AgCu2Bi (Pmmn)

AgCu2Bi was modelled from InAu2Bi (Pmmn; itself a constructed crystal) by replacing Au by Cu, then replacing In by Ag.

Method
Structure relaxed by r2SCAN in a DFT program. Relaxed separately: the hybrid HSE06, PBEsol and the machine-learned potential PET-OMat-S.

Computing times, on virtual CPUs of a shared Intel Xeon server
Method | k-points | One run
r2SCAN | 9×8×5 | 2.1 min on 1 CPU
PBEsol | 9×8×5 | 70 s on 1 CPU
r2SCAN+SOC | 9×8×5 | 4.3 min on 4 CPUs
HSE06 | 7×7×4 | 98 s on 6 CPUs
PET-OMat-S | n/a | under 1 s on 1 CPU
One run is the wall time to compute the 8-atom cell from scratch, at fixed geometry with those k-points, plus any analysis of its bands, orbitals and charges, which differs between methods.

An atom moved by 1.0 Å as the cell relaxed, so its bonds may not be those that it was built with. The cell's proportions changed by 53% as it relaxed. HSE06 tends to make a metal's bands too wide and its moments too large, so a GGA is often nearer to measurement. The density of states is a broadened average over interpolated bands, and can be 20% or more from the value at the Fermi level itself.

Properties
Property | r2SCAN | HSE06 | PBEsol | PET-OMat-S
Formation energy (eV/atom) | 0.205 | 0.103 | 0.168 | 0.162
Volume per atom (Å³) | 17.94 | 18.08 | 17.29 | 18.17
Bulk modulus (GPa) | n/a | n/a | 87 | 75
Density of states at E_F (states/eV per atom) | 0.29 | 0.24 | 0.34 | n/a
Highest phonon at Γ (cm⁻¹) | 203 | 179 | 207 | 188

It has no band gap in r2SCAN. It has none in HSE06 either.

Stability
At 0 K, r2SCAN finds no imaginary vibration at the zone centre, though PET-OMat-S finds a vibration that is very soft or unstable. In r2SCAN it is unstable against its elements.

Structure
Orthorhombic, Pmmn (No. 59, origin choice 1), with a = 4.222 Å, b = 5.945 Å, c = 5.717 Å
Ag 2a (0, 0, 0.737)
Cu 4e (0, 0.255, 0.120)
Bi 2b (1/2, 0, 0.327)